Relaxed structures from a DFT study of these cases:
- an O vacancy with 2 N in place of 2 O beside it near the interface of amorphous Al2O3 on amorphous InGaZnO4
- an O vacancy near the interface of amorphous Al2O3 on amorphous InGaZnO4

They can include metastable forms and reference structures, such as a clean host or a free molecule. Learned potentials proposed many of the starting structures, and made any amorphous part.

A periodic cell (Al52Ga20In20O158Zn20), relaxed in r2SCAN:
270
Lattice="11 0 0 0 11 0 0 0 25.6374" pbc="T T T"
O 7.597 9.475 0.249
O 0.303 9.908 0.249
Ga 8.315 3.727 0.312
In 2.593 3.916 0.515
Zn 6.92 0.242 0.612
Zn 3.562 0.55 0.671
O 5.747 7.183 0.672
In 3.608 7.47 1.049
Ga 5.737 5.29 1.053
O 1.434 7.705 1.125
In 9.444 9.079 1.051
O 5.894 3.2 1.166
O 9.043 5.254 1.168
In 0.005 6.121 1.166
O 3.882 5.35 1.326
O 9.089 2.589 1.582
Zn 10.998 2.88 1.648
O 3.382 9.84 1.609
O 3.107 2.173 1.698
O 0.442 0.96 1.76
Zn 1.513 9.62 1.815
O 0.995 4.425 2.212
O 5.894 0.291 2.322
O 9.774 7.52 2.492
Ga 5.861 2.098 2.569
O 8.919 10.489 2.585
O 6.475 5.501 2.82
Zn 8.572 5.787 3.01
O 4.378 7.658 3.029
Ga 10.479 0.267 3.148
In 4.413 9.812 3.414
Ga 2.931 2.052 3.501
Zn 8.895 2.806 3.461
O 0.558 9.722 3.524
O 1.178 6.687 3.701
O 7.211 2.057 3.892
O 4.687 2.734 3.875
Zn 5.036 4.731 3.931
Ga 10.857 7.951 3.925
Ga 1.465 4.847 3.992
In 6.231 7.29 4.141
In 7.509 10.896 4.18
O 3.171 0.397 4.335
O 9.546 4.378 4.329
Zn 2.995 7.116 4.257
O 6.218 9.319 4.256
O 10.092 1.411 4.523
O 1.691 2.956 4.463
O 3.288 5.177 4.61
O 8.152 6.815 4.831
O 3.128 8.829 5.116
Zn 1.716 10.122 5.108
Ga 5.928 2.506 5.434
Zn 10.929 3.11 5.419
O 6.399 4.275 5.429
O 10.72 8.112 5.702
O 6.171 0.715 5.806
O 8.642 10.222 5.827
O 0.918 4.891 5.91
O 5.28 6.833 5.936
In 8.462 5.025 5.985
Zn 4.065 0.602 6.087
O 4.326 2.546 6.535
In 2.824 4.152 6.524
Zn 0.415 6.559 6.74
In 8.853 8.246 6.684
O 0.846 10.685 6.688
In 9.959 0.582 6.751
In 3.973 8.058 6.947
O 10.02 2.7 7.083
Zn 5.78 5.32 7.088
O 4.401 10.18 7.264
O 9.548 6.246 7.362
O 1.848 7.648 7.573
In 6.659 10.704 7.632
O 7.451 4.545 7.801
O 7.127 8.624 7.753
O 2.206 2.737 7.9
O 4.019 5.318 7.875
Ga 0.923 9.283 7.881
O 8.516 0.565 8.298
O 6.001 1.865 8.538
Ga 4.098 2.361 8.501
O 10.206 8.919 8.464
In 7.971 2.633 8.638
In 0.337 3.084 8.862
O 4.312 8.192 9.021
Zn 8.658 5.558 9.051
Ga 4.049 10.075 9.152
O 2.05 9.677 9.312
O 0.046 1.045 9.369
O 3.63 0.85 9.46
O 9.442 3.821 9.649
O 5.93 10.305 9.641
Ga 4.396 5.353 9.727
Zn 2.273 7.663 9.671
In 6.439 8.137 9.708
Zn 1.778 0.482 10.016
O 4.274 3.497 10.04
O 6.083 6.031 9.959
O 1.556 4.177 10.125
Ga 10.042 8.013 10.106
O 8.434 7.106 10.175
In 9.447 0.272 10.43
Zn 5.973 1.166 10.438
O 0.547 7.062 10.478
O 7.913 1.704 10.65
O 3.301 6.432 10.802
Ga 2.795 3.178 11.165
O 9.732 9.424 11.292
O 2.053 1.562 11.583
Zn 7.257 6.179 11.749
In 9.111 3.035 11.756
In 1.168 5.466 11.753
O 5.861 8.625 11.757
O 3.345 9.376 11.831
Ga 4.244 7.551 12.017
O 5.219 1.207 12.194
O 10.891 3.773 12.346
O 10.066 1.074 12.447
Zn 4.987 10.322 12.438
O 8.03 4.621 12.451
O 2.871 4.308 12.574
Ga 0.865 1.305 12.929
O 5.603 6.461 12.878
Ga 9.665 8.897 13.094
O 8.238 7.727 13.2
Ga 2.206 9.114 13.281
O 0.449 8.291 13.434
Zn 4.374 4.993 13.466
O 3.121 7.386 13.506
Ga 5.921 2.024 13.64
Ga 6.499 8.14 13.665
O 7.792 2.203 13.752
O 0.613 5.626 13.769
O 1.453 10.787 13.813
O 5.828 3.808 14.002
Al 10.994 4.025 14.14
Al 7.669 4.119 14.101
O 6.14 9.99 14.069
O 0.761 2.417 14.355
O 9.463 10.004 14.559
Al 0.61 7.048 14.708
In 9.268 1.101 14.79
O 9.355 3.854 14.887
O 7.385 5.589 15.13
O 3.011 9.265 15.107
O 5.285 1.417 15.321
Al 3.57 7.54 15.348
O 4.03 5.708 15.384
O 5.635 7.604 15.37
O 10.143 7.279 15.631
Al 1.827 10.475 15.558
Al 6.128 10.862 15.606
O 3 3.381 15.806
O 1.912 6.816 15.832
Al 5.731 5.751 15.889
Al 9.745 9.022 16.037
Al 1.339 2.51 16.083
O 0.614 4.249 16.071
Al 2.401 5.053 16.081
Al 8.592 6.518 16.078
O 7.758 0.321 16.196
O 2.169 0.983 16.301
Al 4.554 2.748 16.364
O 8.129 8.271 16.395
O 0.394 9.703 16.364
O 10.448 1.881 16.512
Al 9.738 3.588 16.699
O 5.667 4.114 16.783
O 5.483 9.788 16.841
Al 6.449 8.239 16.96
O 8.005 2.843 17.25
O 8.897 5.179 17.239
O 3.897 7.695 17.329
O 6.603 6.383 17.444
Al 7.21 4.375 17.628
Al 7.838 1.169 17.752
O 2.68 10.195 17.775
O 4.255 1.924 17.897
O 2.47 5.203 17.861
Al 4.133 9.338 17.867
Al 2.594 1.058 18.136
O 1.489 2.579 18.061
Al 0.936 9.604 18.073
Al 2.664 6.883 18.323
O 10.278 3.528 18.516
Al 10.828 1.798 18.644
O 1.32 7.97 18.578
O 10.142 9.112 18.582
O 6.45 0.559 18.667
Al 1.115 4.306 18.657
O 6.702 8.517 18.746
O 9.255 0.837 18.762
O 0.794 0.214 18.85
O 0.09 5.761 18.93
Al 9.417 5.064 19.223
Al 7.174 6.812 19.179
Al 10.655 7.462 19.294
O 7.436 4.745 19.358
O 8.909 6.851 19.38
Al 5.079 1.541 19.458
O 4.523 9.373 19.658
Al 9.446 10.33 19.661
Al 6.35 10.001 19.792
O 3.299 0.933 19.9
O 3.42 6.752 19.937
O 1.866 4.24 20.352
O 5.922 6.406 20.385
O 0.411 1.932 20.462
O 5.952 2.82 20.46
O 7.96 10.188 20.522
Al 0.938 0.214 20.722
Al 4.812 7.786 20.73
Al 6.141 4.639 20.791
O 5.534 0.378 20.893
O 2.046 9.78 20.874
Al 3.729 10.512 20.938
O 9.755 4.713 20.954
O 0.08 7.497 21.027
Al 2.933 5.484 21.053
O 10.406 10.394 21.104
Al 1.29 2.998 21.482
O 6.165 8.791 21.499
O 4.361 4.595 21.658
Al 6.582 1.673 21.803
Al 0.041 5.787 21.803
Al 1.653 8.176 21.77
O 3.591 8.215 22.02
Al 7.578 9.613 22.14
O 1.803 6.277 22.158
O 8.257 2.344 22.251
O 7.184 4.854 22.312
Al 8.868 4.187 22.393
O 2.686 2.461 22.518
O 0.979 0.485 22.55
O 0.427 3.967 22.647
O 3.849 10.923 22.766
Al 4.136 3.38 22.923
Al 10.599 10.244 22.879
O 6.988 0.109 23.015
O 9.051 9.081 23.007
O 5.608 2.409 23.128
O 9.792 5.929 23.111
Al 2.459 0.856 23.31
O 0.765 8.866 23.285
Al 4.163 7.909 23.63
Al 6.597 5.764 23.715
O 5.037 6.435 23.673
Al 5.343 10.82 23.718
Al 9.298 7.464 23.762
Al 8.699 1.705 23.86
O 9.995 0.524 24.215
O 9.318 3.528 24.222
O 7.602 7.164 24.206
Al 0.106 3.932 24.338
O 5.373 9.125 24.266
O 4.07 3.466 24.703
O 2.85 8.059 24.769
O 2.153 0.545 24.979
Al 5.722 2.628 25.009
Al 1.063 8.391 25.005
O 6.735 4.614 25.108
O 5.192 0.803 25.212
O 7.501 1.938 25.167
O 1.027 5.131 25.228
O 10.292 7.652 25.233
Al 6.579 8.222 25.204
O 0.593 2.578 25.366
Al 0.447 0.743 25.514
